Relaxed surfaces of Mg4CdTe5 (R3m)

Miller indices refer to the conventional cell with roughly a = 4.6 Å, c = 56.1 Å. A slab's termination, or an adsorbate's site, needn't be the most stable one. Unless it was free, the lattice is the bulk crystal's, which may come from another functional.

A (0 1 -1 20) slab (5 Cd, 20 Mg and 25 Te atoms), relaxed in r2SCAN with the first 10 atoms held:
50
Lattice="4.5881 0 0 0 32.429 0 0 0 23.6244" pbc="T T F"
Mg 2.294 3.19 11.811
Te 0 4.805 11.802
Mg 2.294 9.668 11.8
Te 0 11.271 11.774
Cd 2.294 16.153 11.799
Mg 2.294 22.671 11.844
Te 0 24.281 11.829
Mg 2.294 29.143 11.825
Te 0 30.758 11.815
Te 0 17.811 11.85
Te 0 17.883 7.017
Te 0 4.921 7.089
Te 0 11.403 7.081
Te 0 24.509 7.054
Te 0 30.879 7.101
Mg 2.294 3.623 7.764
Mg 2.294 10.103 7.754
Mg 2.294 16.609 7.752
Cd 2.294 23.162 7.806
Mg 2.294 29.583 7.779
Mg 0 6.388 9.44
Mg 0 12.873 9.432
Cd 0 19.344 9.412
Te 2.294 8.01 9.536
Te 2.294 14.489 9.499
Mg 0 25.875 9.476
Mg 0 32.341 9.456
Te 2.294 1.534 9.552
Te 2.294 21.028 9.583
Te 2.294 27.494 9.567
Te 2.294 7.986 14.031
Te 2.294 1.538 14.072
Te 2.294 14.498 14.111
Te 2.294 21.017 14.104
Te 2.294 27.494 14.089
Mg 0 6.37 14.174
Cd 0 12.813 14.203
Mg 0 19.397 14.205
Mg 0 25.872 14.184
Mg 0 32.345 14.171
Mg 2.294 3.623 15.864
Cd 2.294 10.083 15.852
Mg 2.294 16.62 15.852
Mg 2.294 23.116 15.88
Mg 2.294 29.592 15.867
Te 0 4.923 16.533
Te 0 17.913 16.541
Te 0 24.419 16.544
Te 0 30.894 16.533
Te 0 11.408 16.649

A (11-20) slab (5 Cd, 20 Mg and 25 Te atoms), relaxed in r2SCAN:
50
Lattice="7.9467 0 0 2.6489 18.7074 0 0 0 23.5561" pbc="T T F"
Te 2.611 15.884 6.928
Te 5.282 0.906 7.046
Te 5.263 12.063 7.024
Te 2.626 4.632 7.051
Te 7.925 8.37 7.053
Mg 5.02 3.527 7.724
Mg 2.366 7.254 7.728
Mg 7.672 10.995 7.725
Cd 4.99 14.721 7.719
Mg 10.318 18.49 7.715
Mg 4.086 0.081 9.406
Mg 1.434 3.796 9.41
Mg 6.738 7.536 9.416
Mg 4.09 11.263 9.408
Cd 9.415 15.043 9.359
Te 1.428 0.986 9.501
Te 6.73 4.728 9.511
Te 4.081 8.454 9.51
Te 9.388 12.189 9.503
Te 6.73 15.987 9.483
Mg 0.091 0.07 11.778
Te 5.366 0.971 11.778
Mg 5.387 3.789 11.778
Te 2.717 4.696 11.778
Mg 2.741 7.515 11.778
Te 8.026 8.444 11.778
Mg 8.053 11.267 11.778
Te 5.377 12.14 11.778
Cd 5.396 14.993 11.778
Te 2.716 15.967 11.778
Te 6.73 4.728 14.046
Te 4.081 8.454 14.046
Te 1.428 0.986 14.055
Mg 1.434 3.796 14.146
Mg 6.738 7.536 14.14
Mg 4.09 11.263 14.148
Te 9.388 12.189 14.053
Te 6.73 15.987 14.073
Mg 4.086 0.081 14.151
Cd 9.415 15.043 14.197
Mg 5.02 3.527 15.832
Mg 2.366 7.254 15.828
Mg 7.672 10.995 15.831
Cd 4.99 14.721 15.837
Mg 10.318 18.49 15.841
Te 5.282 0.906 16.51
Te 2.626 4.632 16.505
Te 7.925 8.37 16.503
Te 5.263 12.063 16.532
Te 2.611 15.884 16.628

A (11-23) slab (5 Cd, 20 Mg and 25 Te atoms), relaxed in r2SCAN with the first 18 atoms held:
50
Lattice="7.9467 0 0 -1.3245 18.8475 0 0 0 25.4196" pbc="T T F"
Mg 6.622 6.559 10.835
Te 3.973 7.476 10.947
Mg 3.973 10.258 11.289
Te 1.324 11.156 11.399
Cd 1.324 13.972 11.744
Te 6.622 14.962 11.865
Mg 6.622 17.74 12.206
Te 3.973 18.65 12.318
Mg 5.298 2.583 12.659
Te 2.649 3.5 12.771
Mg 2.649 6.28 13.112
Te 0 7.197 13.224
Mg 0 9.979 13.566
Te 5.298 10.877 13.676
Cd 5.298 13.692 14.021
Te 2.649 14.683 14.142
Mg 2.649 17.46 14.483
Te 0 18.371 14.595
Te 6.359 15.452 7.023
Te 5.052 0.309 7.581
Te 2.494 3.965 8.056
Cd 0.796 15.37 8.126
Mg 6.074 17.97 8.156
Te -0.16 7.61 8.525
Mg 4.897 2.848 8.6
Te 5.153 11.28 8.934
Mg 2.245 6.481 9.074
Cd 5.567 13.953 9.414
Mg -0.413 10.107 9.534
Te 2.894 15.268 9.724
Mg 2.687 18.092 9.919
Te 1.299 0.021 9.991
Mg 1.356 2.867 10.336
Te 6.641 3.752 10.501
Mg 1.348 2.322 15.033
Te 6.649 3.258 14.994
Te 4.003 7.005 15.424
Mg 6.636 6.047 15.499
Cd 0.822 13.279 15.787
Te 1.342 10.563 15.936
Mg 4.101 9.814 16.084
Mg 6.208 16.965 16.199
Mg 4.935 1.862 16.636
Te 6.363 14.283 16.585
Te 3.816 18.013 16.932
Mg 2.33 5.605 17.095
Te 2.562 2.895 17.436
Mg -0.518 9.26 17.65
Te -0.072 6.553 17.891
Te 5.212 10.439 18.397

A (11-26) slab (5 Cd, 20 Mg and 25 Te atoms), relaxed in r2SCAN with the first 22 atoms held:
50
Lattice="7.9467 0 0 2.6489 19.2618 0 0 0 27.0723" pbc="T T F"
Mg 1.324 0.888 11.208
Te 6.622 1.785 11.428
Cd 5.298 12.305 11.646
Te 2.649 13.274 11.884
Mg 6.622 4.506 12.095
Te 3.973 5.403 12.315
Mg 2.649 15.992 12.55
Te 7.947 16.883 12.769
Mg 3.973 8.125 12.983
Te 1.324 9.004 13.198
Mg 5.298 0.342 13.436
Te 2.649 1.239 13.656
Cd 9.271 11.759 13.874
Te 6.622 12.728 14.112
Mg 2.649 3.959 14.323
Te 7.947 4.856 14.543
Mg 6.622 15.445 14.778
Te 3.973 16.336 14.997
Mg 7.947 7.579 15.211
Te 5.298 8.457 15.426
Mg 3.973 19.057 15.664
Te 6.622 0.692 15.884
Te 2.498 14.75 6.961
Cd 5.115 14.975 7.749
Te 7.566 18.037 8.138
Mg 10.06 17.079 8.428
Te 2.386 2.319 9.069
Cd 9.567 13.691 9.372
Mg 4.789 1.185 9.49
Te 6.749 13.833 9.631
Te 7.724 5.916 9.95
Mg 6.667 16.588 10.347
Mg 2.17 4.724 10.375
Te 3.93 17.391 10.471
Te 5.116 9.611 10.836
Mg 7.478 8.315 11.238
Cd 4.838 11.154 15.593
Mg 2.223 14.782 16.443
Te 2.418 12.072 16.456
Mg 6.634 3.437 16.666
Te 3.992 4.363 16.699
Te 7.766 15.683 17.285
Mg 7.534 18.397 17.33
Mg 3.816 7.107 17.622
Te 1.25 8.107 17.579
Te 2.488 0.052 18.158
Mg 2.278 2.792 18.166
Mg 7.56 6.414 18.955
Te 7.848 3.656 19.104
Te 5.222 7.318 19.916

A (11-26) slab (5 Cd, 20 Mg and 25 Te atoms), relaxed in r2SCAN with the first 22 atoms held:
50
Lattice="7.9467 0 0 2.6489 19.2618 0 0 0 27.0723" pbc="T T F"
Mg 1.324 0.888 11.208
Te 6.622 1.785 11.428
Cd 5.298 12.305 11.646
Te 2.649 13.274 11.884
Mg 6.622 4.506 12.095
Te 3.973 5.403 12.315
Mg 2.649 15.992 12.55
Te 7.947 16.883 12.769
Mg 3.973 8.125 12.983
Te 1.324 9.004 13.198
Mg 5.298 0.342 13.436
Te 2.649 1.239 13.656
Cd 9.271 11.759 13.874
Te 6.622 12.728 14.112
Mg 2.649 3.959 14.323
Te 7.947 4.856 14.543
Mg 6.622 15.445 14.778
Te 3.973 16.336 14.997
Mg 7.947 7.579 15.211
Te 5.298 8.457 15.426
Mg 3.973 19.057 15.664
Te 6.622 0.692 15.884
Te 2.529 14.753 6.975
Cd 5.131 15.163 7.802
Te 7.537 18.019 8.145
Mg 10.039 17.067 8.425
Te 2.385 2.319 9.07
Cd 9.556 13.697 9.373
Mg 4.779 1.174 9.498
Te 6.737 13.818 9.607
Te 7.725 5.915 9.95
Mg 2.171 4.725 10.374
Mg 6.663 16.558 10.363
Te 3.923 17.391 10.467
Te 5.117 9.609 10.839
Mg 7.48 8.315 11.236
Cd 4.836 11.155 15.59
Mg 2.222 14.781 16.441
Te 2.417 12.071 16.457
Mg 6.633 3.436 16.664
Te 3.991 4.364 16.699
Te 7.766 15.683 17.284
Mg 7.534 18.396 17.33
Mg 3.818 7.109 17.619
Te 1.251 8.108 17.579
Te 2.488 0.053 18.158
Mg 2.278 2.791 18.166
Mg 7.563 6.412 18.953
Te 7.848 3.655 19.103
Te 5.225 7.319 19.914
